Relaxed structures from a DFT study of an O vacancy near the interface of HfO2/SiO2 on Si(001)

They can include metastable forms and reference structures, such as a clean host or a free molecule. Learned potentials proposed many of the starting structures, and made any amorphous part.

A reaction's end (FH5Hf33O129Si122), relaxed in HSE06:
290
Lattice="10.8885 0 0 0 10.8885 0 1.0762 -0.3654 37.9438" pbc="T T T"
O 2.855 2.729 0.161
O 8.317 8.118 0.215
Si 4.033 3.851 0.291
Si 9.462 9.269 0.266
Si 1.596 1.731 0.426
Si 2.004 7.058 0.374
Si 4.101 9.396 0.426
Si 7.2 6.978 0.5
Si 7.508 1.802 0.58
Si 9.175 3.578 0.621
Si 0.241 8.151 1.544
Si 2.826 0.057 1.623
Si 8.483 0.021 1.714
Si 5.671 2.784 1.661
Si 3.027 5.467 1.714
Si 5.63 8.2 1.744
Si 8.304 5.391 1.801
Si 0.1 2.766 1.855
Si 4.268 1.384 2.98
Si 9.782 6.801 2.995
Si 1.525 9.536 2.999
Si 7.031 9.579 3.043
Si 1.559 4.165 3.064
Si 4.338 6.807 3.125
Si 9.78 1.298 3.192
Si 6.922 4.111 3.159
Si 5.627 0.033 4.379
Si 2.923 2.748 4.371
Si 8.346 2.712 4.433
Si 0.212 5.496 4.433
Si 2.909 8.194 4.38
Si 8.4 8.174 4.362
Si 5.639 5.473 4.531
Si 0.252 10.841 4.49
Si 1.601 1.381 5.779
Si 6.976 1.371 5.774
Si 4.245 4.088 5.796
Si 9.73 4.099 5.764
Si 7.051 6.848 5.795
Si 1.563 6.853 5.774
Si 4.28 9.55 5.754
Si 9.728 9.504 5.789
Si 2.946 0.027 7.146
Si 8.356 0.005 7.103
Si 0.209 2.736 7.121
Si 5.629 2.735 7.129
Si 2.905 5.48 7.124
Si 8.388 5.46 7.144
Si 5.654 8.201 7.129
Si 11.088 8.166 7.153
Si 4.305 1.384 8.515
Si 9.71 1.369 8.462
Si 1.559 4.122 8.478
Si 6.995 4.096 8.474
Si 4.285 6.82 8.482
Si 9.734 6.816 8.523
Si 1.565 9.54 8.483
Si 7.02 9.559 8.493
Si 11.051 -0.012 9.812
Si 8.338 2.721 9.826
Si 2.95 2.792 9.827
Si 5.648 5.457 9.839
Si 2.939 8.192 9.844
Si 5.684 0.032 9.861
Si 11.089 5.448 9.861
Si 8.359 8.189 9.863
Si 1.551 1.389 11.061
Si 4.323 4.116 11.25
Si 9.68 4.089 11.17
Si 1.56 6.834 11.194
Si 6.979 6.828 11.205
Si 4.348 9.536 11.191
Si 9.697 9.553 11.248
Si 7.013 1.388 11.264
Si 2.962 0.096 12.382
Si 11.041 2.659 12.421
Si 8.34 5.469 12.539
Si 2.959 5.53 12.551
Si 5.669 8.176 12.63
Si 11.082 8.179 12.567
Si 8.321 -0.003 12.656
Si 5.682 2.756 12.658
Si 1.544 4.05 13.652
Si 1.663 9.605 13.716
Si 4.272 1.325 13.912
Si 9.762 1.332 13.929
Si 9.699 6.815 13.927
Si 7.044 4.153 14.02
Si 4.228 6.888 14.032
Si 7.003 9.526 14.102
Si 2.598 2.517 15.033
Si 10.985 5.206 15.02
Si 0.545 0.171 15.131
Si 8.76 3.01 15.205
Si 3.282 8.768 15.177
Si 5.088 10.403 15.199
Si 5.834 5.761 15.309
Si 8.18 7.889 15.427
O 1.545 1.385 15.56
O 9.961 4.057 15.636
O 6.832 7.007 15.654
H 0.859 5.843 16.12
O 2.984 3.338 16.377
O 11.197 10.224 16.532
H 5.363 -0.07 16.605
O 8.259 2.327 16.596
O 5.192 5.245 16.71
O 2.51 8.659 16.655
O 8.858 8.031 16.941
F 7.88 5.086 16.954
H 8.71 5.469 17.29
Si 1.284 9.333 17.491
Si 2.523 3.362 17.925
O 9.915 5.851 17.977
Si 8.01 2.893 18.1
O 0.984 3.935 18.052
O 11.237 8.166 18.128
O 6.421 3.361 18.158
Si 5.309 4.541 18.154
Si 9.778 7.492 18.17
O 2.587 1.865 18.509
O 3.778 4.161 18.608
Si 10.336 4.307 18.572
O 1.913 10.218 18.69
O 7.904 1.603 19.07
O 5.891 5.548 19.291
Si 2.007 0.739 19.49
O 9.065 7.763 19.62
O 11.379 1.224 19.865
O 6.692 10.183 19.961
O 10.545 4.557 20.146
Si 7.603 0.615 20.3
O 9.119 0.154 20.698
O 2.886 0.61 20.832
Si 6.355 5.178 20.8
Si 10.415 0.991 21.117
O 7.796 4.512 21.075
Si 9.215 7.98 21.227
Hf 6.022 8.831 21.237
O 5.262 4.153 21.452
O 6.376 6.657 21.489
O 7.031 1.317 21.628
O 3.26 5.775 21.666
O 10.37 8.924 21.667
Hf 9.673 4.431 21.848
O 4.194 8.242 21.865
O 10.055 2.38 21.951
O 9.311 6.552 22.044
O 7.853 8.55 22.002
O 1.597 7.731 22.134
O 2.814 3.172 22.165
Si 3.869 4.376 22.198
O 11.178 0.286 22.358
Si 3.054 7.21 22.361
O 5.49 10.239 22.56
Hf 3.084 1.058 22.75
O 11.264 4.814 23.14
Hf 0.739 9.235 23.143
Hf 7.563 6.636 23.312
O 2.645 9.968 23.274
Hf 6.57 0.88 23.505
O 4.848 1.917 23.553
O 1.594 1.849 23.772
O 6.462 5.013 23.828
O 3.83 4.603 23.853
O 8.843 4.868 23.943
Hf 10.448 1.552 23.988
O 8.411 1.987 24.02
O 3.371 7.223 24.034
O 5.894 7.608 24.066
Hf 4.474 9.204 24.121
Hf 1.834 3.858 24.189
Hf 10.416 6.043 24.723
O 11.473 7.833 24.661
O 10.649 10.611 24.743
O 8.727 7.442 24.768
O 6.213 10.181 24.893
Hf 7.49 3.616 25.029
Hf 5.04 5.922 24.997
O 3.698 0.344 25.095
O 10.99 3.087 25.275
O 6.551 1.704 25.506
O 1.369 5.501 25.454
Hf 4.514 2.193 25.699
O 2.703 3.034 25.912
O 5.576 4.019 25.942
Hf 2.162 7.327 26.017
O 3.711 8.783 26.017
O 6.698 6.275 26.335
O 3.75 6.035 26.513
O 8.607 9.773 26.514
O 9.78 6.005 26.6
Hf 6.828 -0.234 26.751
Hf 8.301 7.586 26.773
Hf 10.526 10.43 26.798
O 1.454 0.78 26.87
O 7.98 3.762 26.92
O 1.286 9.129 26.876
Hf 3.021 10.478 26.915
O 9.924 1.459 27.043
Hf 0.938 2.719 27.174
O 4.688 0.923 27.355
O 6.501 8.842 27.562
Hf 6.508 4.931 27.907
O 9.979 7.945 28.01
O 1.94 6.909 28.069
O 7.255 1.153 28.175
O 10.381 3.923 28.206
O 2.234 3.798 28.335
Hf 8.871 2.503 28.384
O 4.903 3.704 28.488
Hf 3.381 5.476 28.503
O 8.027 6.187 28.548
Hf 9.957 5.868 28.744
O 5.217 6.416 28.85
O 2.775 9.719 28.883
O 10.621 10.334 28.875
Hf 0.835 8.518 28.98
Hf 5.589 1.892 29.203
O 0.918 1.878 29.367
O 7.296 3.473 29.413
Hf 5.768 8.353 29.395
O 5.402 10.502 29.653
O 3.725 1.52 29.905
O 11.06 6.946 30.111
Hf 2.352 2.982 30.214
O 9.263 1.873 30.271
O 2.893 5.118 30.385
O 7.378 8.232 30.38
Hf 3.607 10.379 30.531
Hf 10.89 0.492 30.589
O 9.542 4.65 30.766
O 4.421 8.499 30.906
O 0.903 9.366 30.887
O 5.853 2.499 31.249
Hf 7.925 3.248 31.404
O 1.94 0.856 31.611
O 1.065 3.695 31.675
Si 7.716 8.417 31.946
Si 10.584 4.502 31.98
O 3.513 3.397 32.068
O 7.073 4.927 32.097
Hf 11.163 7.872 32.145
O 9.175 7.854 32.197
O 9.881 0.104 32.284
O 2.404 7.222 32.263
O 7.47 9.959 32.334
Si 4.829 2.602 32.518
Hf 2.52 5.197 32.467
O 7.82 1.715 32.639
O 11.245 5.822 32.618
O 3.208 9.848 32.704
O 6.515 7.596 32.763
Si 8.414 0.256 32.936
O 4.245 1.125 32.882
Si 2.737 0.48 33
O 4.737 5.963 32.957
Hf 4.061 7.964 32.966
O 9.782 3.6 33.096
Si 6.384 5.948 33.105
O 5.428 3.306 33.858
O 11.183 8.716 33.938
O 1.919 0.786 34.32
O 2.442 5.223 34.426
O 7.191 5.848 34.518
O 8.267 0.077 34.558
Si 9.99 3.442 34.754
O 3.422 7.635 34.822
O 11.512 2.885 35.102
O 3.486 2.526 35.345
O 8.797 2.509 35.272
O 9.63 4.911 35.308
O 9.263 7.461 35.257
Si 5.11 2.788 35.386
Si 2.45 6.473 35.446
Si 10.754 8.141 35.372
O 6.204 1.571 35.526
Si 1.956 1.95 35.459
Si 8.484 6.062 35.489
Si 7.816 1.248 35.571
O 11.833 6.997 35.737
O 5.433 3.789 36.632
O 10.799 9.219 36.615
O 1.869 1.255 36.919
O 2.874 5.908 36.91
O 7.857 6.005 36.985
O 8.15 0.797 37.074
H 10.727 3.629 37.232
H 5.823 9.604 37.16
O 4.091 7.902 37.9

A reaction's end (FH5Hf33O129Si122), relaxed in HSE06:
290
Lattice="10.8885 0 0 0 10.8885 0 1.0762 -0.3654 37.9438" pbc="T T T"
O 2.874 2.736 0.164
O 8.339 8.124 0.217
Si 4.052 3.86 0.287
Si 9.483 9.276 0.262
Si 1.615 1.739 0.429
Si 2.028 7.068 0.37
Si 4.126 9.405 0.43
Si 7.22 6.985 0.501
Si 7.529 1.81 0.578
Si 9.198 3.588 0.623
Si 0.267 8.164 1.543
Si 2.851 0.068 1.628
Si 8.51 0.032 1.715
Si 5.696 2.798 1.661
Si 3.052 5.479 1.714
Si 8.329 5.402 1.805
Si 5.657 8.212 1.75
Si 0.125 2.779 1.861
Si 4.296 1.398 2.984
Si 9.81 6.814 2.998
Si 1.551 9.548 3.004
Si 7.06 9.591 3.049
Si 1.586 4.179 3.07
Si 4.365 6.818 3.129
Si 9.806 1.309 3.196
Si 6.948 4.122 3.165
Si 5.658 0.049 4.386
Si 8.375 2.726 4.441
Si 2.956 2.764 4.378
Si 0.242 5.513 4.439
Si 2.939 8.209 4.387
Si 8.433 8.189 4.369
Si 0.283 -0.03 4.498
Si 5.67 5.489 4.539
Si 1.634 1.398 5.789
Si 7.008 1.385 5.786
Si 4.278 4.105 5.807
Si 9.761 4.116 5.773
Si 1.594 6.869 5.784
Si 7.087 6.861 5.805
Si 9.762 9.521 5.798
Si 4.313 9.566 5.763
Si 8.392 0.023 7.116
Si 0.244 2.759 7.131
Si 5.667 2.757 7.142
Si 2.939 5.499 7.136
Si 5.693 8.219 7.136
Si 2.983 0.046 7.158
Si 8.424 5.478 7.163
Si 0.235 8.187 7.165
Si 4.343 1.409 8.528
Si 9.746 1.394 8.473
Si 1.591 4.146 8.494
Si 7.033 4.112 8.499
Si 4.326 6.838 8.489
Si 9.774 6.837 8.541
Si 1.602 9.559 8.497
Si 7.059 9.573 8.507
Si 11.089 0.016 9.822
Si 2.985 2.818 9.841
Si 5.731 0.059 9.868
Si 8.387 2.743 9.855
Si 5.68 5.476 9.858
Si 11.132 5.478 9.889
Si 2.988 8.214 9.852
Si 8.398 8.205 9.885
Si 1.589 1.415 11.075
Si 9.725 4.12 11.206
Si 7.018 6.837 11.229
Si 1.625 6.858 11.216
Si 4.392 9.568 11.194
Si 7.063 1.398 11.287
Si 4.352 4.14 11.275
Si 9.739 9.58 11.259
Si 3.008 0.126 12.39
Si 11.105 2.697 12.449
Si 8.369 5.484 12.587
Si 3.006 5.554 12.608
Si 5.716 8.216 12.63
Si 11.152 8.225 12.562
Si 8.37 0.008 12.694
Si 5.712 2.765 12.662
Si 1.586 4.078 13.729
Si 1.707 9.662 13.735
Si 4.311 1.347 13.926
Si 9.813 1.377 13.942
Si 9.767 6.874 13.902
Si 7.042 4.141 14.058
Si 4.29 6.961 14.054
Si 7.04 9.525 14.14
Si 10.961 5.239 15.03
Si 0.607 0.255 15.148
Si 2.694 2.566 15.101
Si 8.759 3.001 15.244
Si 3.305 8.816 15.212
Si 5.127 10.431 15.223
Si 5.908 5.825 15.311
Si 8.298 7.913 15.443
O 1.611 1.456 15.619
O 9.856 4.155 15.625
O 7.128 6.821 15.72
H 0.853 5.868 16.114
O 3.187 3.345 16.443
O 11.226 10.304 16.529
H 5.406 -0.028 16.622
O 8.319 2.226 16.633
O 2.506 8.701 16.671
O 5.241 5.498 16.762
O 8.958 8.173 16.931
Si 1.319 9.449 17.512
O 6.115 3.204 17.564
Si 7.449 2.421 17.966
Si 2.745 3.539 17.989
H 10.211 3.49 17.979
O 10.135 6.03 17.97
O 1.504 4.545 18.129
Si 5.409 4.57 18.055
Si 9.831 7.601 18.185
O 11.246 8.384 18.253
Si 10.829 4.67 18.541
O 2.556 2.091 18.64
O 2.034 10.396 18.608
O 3.982 4.273 18.717
O 7.075 1.096 18.765
F 8.257 3.289 19.018
O 6.315 5.232 19.213
Si 2.025 0.852 19.509
O 9.027 7.765 19.607
O 11.377 1.232 19.872
O 6.622 9.857 20.036
O 10.698 4.715 20.143
Si 7.391 0.393 20.194
O 9.019 0.322 20.323
Si 6.4 5.098 20.817
O 2.885 0.644 20.852
Si 10.289 1.024 21.018
Si 9.206 7.974 21.206
O 5.23 4.131 21.404
O 7.799 4.605 21.417
O 6.263 6.609 21.398
Hf 5.931 8.686 21.415
O 6.956 1.127 21.558
O 10.334 8.979 21.566
O 3.203 5.75 21.679
Hf 9.784 4.463 21.801
O 9.984 2.418 21.86
O 4.035 8.23 21.859
O 7.846 8.45 22.05
O 9.4 6.57 22.055
O 2.827 3.146 22.194
Si 3.86 4.368 22.198
O 1.466 7.661 22.198
O 10.905 0.272 22.32
Si 2.94 7.173 22.386
O 5.295 10.272 22.59
Hf 3.125 1.023 22.767
O 11.291 4.791 23.139
Hf 11.522 9.239 23.133
Hf 7.594 6.529 23.223
O 2.522 9.961 23.278
Hf 6.53 0.825 23.495
O 4.87 1.946 23.577
O 1.548 1.793 23.69
O 3.829 4.606 23.85
O 6.447 4.983 23.844
Hf 10.398 1.536 23.932
O 5.847 7.595 23.902
O 8.361 1.943 23.959
O 8.866 4.818 23.951
O 3.306 7.216 24.054
Hf 4.381 9.197 24.136
Hf 1.835 3.801 24.179
Hf 10.404 6.02 24.718
O 8.659 7.367 24.738
O 11.409 7.834 24.68
O 10.62 10.611 24.73
O 6.199 10.133 24.871
Hf 7.483 3.58 24.994
Hf 5.031 5.938 24.974
O 3.696 0.31 25.06
O 10.989 3.049 25.251
O 1.354 5.474 25.448
O 6.555 1.655 25.513
Hf 4.527 2.186 25.708
O 2.695 2.985 25.887
O 5.568 4 25.936
Hf 2.125 7.304 26.009
O 3.688 8.761 26.039
O 6.642 6.294 26.327
O 3.734 6.016 26.495
O 8.594 9.744 26.488
O 9.767 5.998 26.594
Hf 6.819 -0.252 26.728
Hf 8.278 7.562 26.747
Hf 10.508 10.417 26.786
O 1.437 0.765 26.86
O 7.964 3.749 26.891
O 1.264 9.117 26.874
Hf 3 10.465 26.916
O 9.906 1.446 27.038
Hf 0.913 2.702 27.159
O 4.668 0.896 27.344
O 6.485 8.833 27.558
Hf 6.481 4.91 27.875
O 9.955 7.929 28.008
O 1.92 6.893 28.063
O 7.239 1.132 28.166
O 10.36 3.911 28.193
O 2.219 3.782 28.312
Hf 8.847 2.494 28.37
O 4.887 3.675 28.468
Hf 3.361 5.465 28.485
O 8.001 6.169 28.521
Hf 9.933 5.859 28.735
O 5.197 6.397 28.841
O 2.756 9.713 28.875
O 10.6 10.324 28.865
Hf 11.698 8.505 28.971
Hf 5.577 1.869 29.198
O 0.906 1.867 29.359
O 7.278 3.463 29.399
Hf 5.757 8.333 29.385
O 5.387 10.491 29.654
O 3.711 1.506 29.898
O 11.04 6.934 30.106
Hf 2.342 2.973 30.199
O 9.246 1.865 30.257
O 2.879 5.102 30.371
O 7.364 8.219 30.378
Hf 3.591 10.366 30.525
Hf 10.875 0.483 30.578
O 9.53 4.638 30.762
O 4.407 8.486 30.895
O 0.888 9.355 30.877
O 5.842 2.488 31.242
Hf 7.912 3.239 31.39
O 1.928 0.843 31.609
O 1.057 3.684 31.665
Si 7.707 8.412 31.942
Si 10.576 4.491 31.973
O 3.505 3.389 32.061
O 7.07 4.918 32.099
Hf 11.154 7.861 32.137
O 9.166 7.85 32.195
O 9.873 0.101 32.278
O 2.398 7.211 32.254
O 7.462 9.955 32.331
Si 4.82 2.593 32.512
Hf 2.511 5.186 32.458
O 7.813 1.712 32.633
O 11.239 5.811 32.61
O 3.201 9.838 32.699
O 6.508 7.59 32.762
Si 8.407 0.253 32.932
O 4.236 1.117 32.878
Si 2.729 0.471 32.996
O 4.735 5.954 32.956
Hf 4.057 7.954 32.955
O 9.784 3.591 33.097
Si 6.383 5.942 33.106
O 5.425 3.296 33.852
O 11.185 8.707 33.931
O 1.921 0.781 34.323
O 2.44 5.221 34.421
O 7.193 5.846 34.519
O 8.266 0.076 34.555
Si 9.995 3.439 34.753
O 3.42 7.635 34.814
O 11.516 2.881 35.106
O 3.491 2.523 35.347
O 8.803 2.507 35.274
O 9.633 4.908 35.308
O 9.267 7.46 35.258
Si 5.114 2.786 35.383
Si 2.453 6.472 35.44
Si 10.759 8.138 35.368
O 6.209 1.571 35.53
Si 1.961 1.946 35.461
Si 8.488 6.061 35.489
Si 7.821 1.247 35.573
O 11.836 6.993 35.738
O 5.442 3.793 36.624
O 10.811 9.222 36.608
O 1.883 1.256 36.925
O 2.888 5.919 36.907
O 7.87 6.01 36.989
O 8.161 0.8 37.077
H 10.753 3.645 37.236
H 5.85 9.615 37.166
O 4.119 7.91 37.898

A reaction's end (H4Hf33O129Si122), relaxed in HSE06:
288
Lattice="10.8885 0 0 0 10.8885 0 1.0762 -0.3654 37.9438" pbc="T T T"
O 2.864 2.715 0.163
O 8.331 8.102 0.218
Si 4.039 3.84 0.293
Si 9.47 9.258 0.267
Si 1.602 1.72 0.425
Si 2.013 7.047 0.373
Si 4.113 9.384 0.429
Si 7.208 6.966 0.502
Si 7.515 1.79 0.579
Si 9.182 3.564 0.624
Si 0.251 8.139 1.545
Si 2.834 0.044 1.624
Si 8.49 0.008 1.715
Si 5.679 2.771 1.662
Si 3.033 5.455 1.715
Si 5.64 8.186 1.749
Si 8.311 5.377 1.803
Si 0.108 2.752 1.858
Si 4.278 1.369 2.981
Si 9.793 6.785 2.996
Si 1.535 9.521 3.001
Si 7.042 9.564 3.048
Si 1.568 4.15 3.067
Si 4.348 6.792 3.127
Si 9.789 1.282 3.193
Si 6.931 4.095 3.162
Si 5.637 0.017 4.382
Si 2.934 2.731 4.373
Si 8.356 2.696 4.436
Si 0.221 5.48 4.436
Si 2.919 8.178 4.383
Si 8.411 8.156 4.365
Si 5.649 5.457 4.534
Si 0.262 10.825 4.493
Si 1.613 1.363 5.782
Si 6.987 1.353 5.778
Si 4.255 4.071 5.799
Si 9.741 4.082 5.769
Si 1.574 6.835 5.778
Si 7.065 6.827 5.799
Si 4.292 9.532 5.758
Si 9.74 9.487 5.792
Si 8.367 -0.014 7.107
Si 0.221 2.718 7.124
Si 5.641 2.719 7.131
Si 2.915 5.462 7.129
Si 5.668 8.181 7.13
Si 2.958 0.009 7.151
Si 8.4 5.44 7.154
Si 0.211 8.148 7.157
Si 4.319 1.368 8.518
Si 9.722 1.352 8.465
Si 1.569 4.103 8.484
Si 7.005 4.072 8.485
Si 4.301 6.799 8.483
Si 9.75 6.797 8.53
Si 1.576 9.52 8.488
Si 7.033 9.535 8.497
Si 11.063 -0.028 9.816
Si 8.35 2.695 9.839
Si 2.962 2.774 9.832
Si 5.657 5.435 9.847
Si 2.956 8.171 9.843
Si 5.699 0.012 9.86
Si 11.104 5.429 9.873
Si 8.374 8.167 9.871
Si 1.565 1.37 11.065
Si 9.687 4.072 11.18
Si 1.591 6.81 11.201
Si 6.994 6.802 11.213
Si 4.358 9.522 11.187
Si 7.031 1.347 11.276
Si 4.332 4.095 11.261
Si 9.712 9.534 11.254
Si 2.973 0.074 12.389
Si 11.056 2.644 12.421
Si 8.348 5.446 12.562
Si 2.979 5.508 12.582
Si 5.682 8.165 12.618
Si 11.114 8.166 12.555
Si 8.333 -0.046 12.687
Si 5.69 2.717 12.651
Si 1.538 4.036 13.674
Si 1.678 9.587 13.727
Si 4.282 1.302 13.917
Si 9.785 1.314 13.928
Si 9.734 6.815 13.908
Si 7.036 4.101 14.025
Si 4.264 6.9 14.039
Si 7.003 9.466 14.135
Si 2.611 2.504 15.034
Si 10.975 5.209 15.037
Si 0.561 0.157 15.142
Si 8.773 2.983 15.202
Si 3.289 8.76 15.204
Si 5.099 10.386 15.216
Si 5.86 5.737 15.299
Si 8.234 7.832 15.443
O 1.564 1.37 15.567
O 9.891 4.111 15.649
O 7.056 6.752 15.748
H 0.862 5.838 16.129
O 3.002 3.333 16.371
O 11.207 10.222 16.542
H 5.379 -0.076 16.617
O 8.321 2.292 16.607
O 5.128 5.345 16.697
O 2.512 8.654 16.676
O 8.901 8.09 16.929
Si 1.283 9.331 17.515
Si 2.529 3.37 17.916
O 6.588 3.62 17.959
O 0.986 3.944 18.027
O 9.942 5.871 17.962
Si 8.082 2.938 18.084
Si 5.318 4.622 18.121
Si 9.777 7.473 18.159
O 11.234 8.179 18.159
O 2.6 1.878 18.513
Si 10.32 4.367 18.512
O 3.82 4.144 18.586
O 1.921 10.233 18.699
O 7.757 1.714 19.089
O 5.853 5.6 19.301
Si 2.018 0.755 19.497
O 9.037 7.763 19.602
O 11.399 1.257 19.873
O 6.661 10.227 19.955
O 10.507 4.529 20.108
Si 7.575 0.657 20.288
O 9.115 0.21 20.586
O 2.895 0.624 20.841
Si 6.337 5.216 20.8
Si 10.397 1.022 21.093
O 7.778 4.548 21.062
Si 9.199 7.997 21.202
Hf 6.007 8.87 21.237
O 5.253 4.178 21.446
O 6.358 6.691 21.494
O 10.356 8.943 21.634
O 7.056 1.316 21.658
O 3.25 5.797 21.659
Hf 9.663 4.455 21.819
O 10.027 2.401 21.939
O 4.182 8.267 21.868
O 9.298 6.575 22.036
O 7.842 8.579 21.986
O 1.583 7.75 22.124
O 2.815 3.189 22.166
Si 3.862 4.399 22.195
O 11.113 0.296 22.349
Si 3.04 7.231 22.355
O 5.458 10.276 22.563
Hf 3.098 1.072 22.759
O 11.252 4.826 23.122
Hf 0.715 9.252 23.126
Hf 7.553 6.658 23.305
O 2.618 9.987 23.273
Hf 6.565 0.892 23.527
O 4.854 1.951 23.566
O 1.579 1.856 23.746
O 3.818 4.63 23.849
O 6.452 5.035 23.822
O 8.831 4.886 23.936
Hf 10.432 1.567 23.972
O 8.4 2.008 24.029
O 3.355 7.244 24.029
O 5.882 7.629 24.064
Hf 4.457 9.22 24.117
Hf 1.822 3.868 24.173
O 11.458 7.849 24.647
Hf 10.405 6.057 24.711
O 10.634 10.629 24.738
O 8.716 7.46 24.763
O 6.208 10.188 24.895
Hf 7.483 3.638 25.024
Hf 5.031 5.942 24.992
O 3.696 0.358 25.081
O 10.986 3.099 25.263
O 1.359 5.515 25.439
O 6.547 1.714 25.523
Hf 4.51 2.212 25.705
O 2.694 3.044 25.896
O 5.567 4.036 25.936
Hf 2.147 7.341 26.004
O 3.699 8.797 26.012
O 6.69 6.287 26.332
O 3.737 6.051 26.506
O 8.598 9.787 26.516
O 9.772 6.019 26.591
Hf 6.816 -0.223 26.755
Hf 8.293 7.599 26.768
Hf 10.518 10.446 26.79
O 1.449 0.794 26.862
O 7.973 3.775 26.917
O 1.274 9.141 26.869
Hf 3.012 10.49 26.909
O 9.921 1.475 27.042
Hf 0.929 2.732 27.162
O 4.679 0.927 27.352
O 6.495 8.848 27.561
Hf 6.501 4.941 27.904
O 9.969 7.954 28.008
O 1.925 6.917 28.06
O 7.251 1.162 28.179
O 10.376 3.935 28.2
O 2.231 3.806 28.324
Hf 8.864 2.517 28.382
O 4.898 3.705 28.478
Hf 3.367 5.489 28.493
O 8.02 6.195 28.544
Hf 9.951 5.881 28.736
O 5.206 6.422 28.845
O 2.767 9.728 28.874
O 10.615 10.345 28.87
Hf 0.825 8.529 28.974
Hf 5.584 1.901 29.203
O 0.914 1.888 29.364
O 7.29 3.484 29.413
Hf 5.762 8.358 29.392
O 5.394 10.506 29.65
O 3.721 1.526 29.904
O 11.053 6.957 30.107
Hf 2.349 2.991 30.206
O 9.259 1.883 30.267
O 2.885 5.128 30.377
O 7.37 8.235 30.38
Hf 3.598 10.384 30.525
Hf 10.886 0.502 30.584
O 9.539 4.656 30.766
O 4.413 8.504 30.902
O 0.902 9.374 30.882
O 5.851 2.504 31.248
Hf 7.923 3.256 31.401
O 1.936 0.862 31.609
O 1.064 3.702 31.672
Si 7.712 8.425 31.944
Si 10.582 4.508 31.978
O 3.513 3.408 32.061
O 7.071 4.934 32.098
Hf 11.16 7.879 32.14
O 9.172 7.864 32.196
O 9.879 0.11 32.278
O 2.401 7.23 32.261
O 7.465 9.968 32.328
Si 4.825 2.61 32.516
Hf 2.518 5.205 32.461
O 7.82 1.724 32.638
O 11.243 5.829 32.614
O 3.206 9.855 32.702
O 6.513 7.604 32.765
Si 8.412 0.263 32.931
O 4.24 1.134 32.882
Si 2.734 0.487 32.997
O 4.735 5.97 32.955
Hf 4.058 7.971 32.964
O 9.786 3.604 33.097
Si 6.383 5.955 33.105
O 5.425 3.311 33.858
O 11.182 8.717 33.937
O 1.917 0.79 34.319
O 2.442 5.225 34.421
O 7.19 5.852 34.519
O 8.269 0.079 34.553
Si 9.993 3.444 34.754
O 3.42 7.638 34.821
O 11.515 2.888 35.106
O 3.488 2.526 35.348
O 8.802 2.509 35.273
O 9.63 4.912 35.31
O 9.263 7.462 35.259
Si 5.112 2.788 35.385
Si 2.45 6.473 35.443
Si 10.755 8.14 35.371
O 6.207 1.572 35.523
Si 1.957 1.95 35.46
Si 8.483 6.063 35.489
Si 7.819 1.248 35.569
O 11.833 6.996 35.737
O 5.436 3.785 36.635
O 10.801 9.215 36.617
O 1.873 1.251 36.919
O 2.876 5.905 36.906
O 7.859 6.002 36.986
O 8.152 0.792 37.072
H 10.735 3.618 37.236
H 5.837 9.591 37.164
O 4.104 7.889 37.902
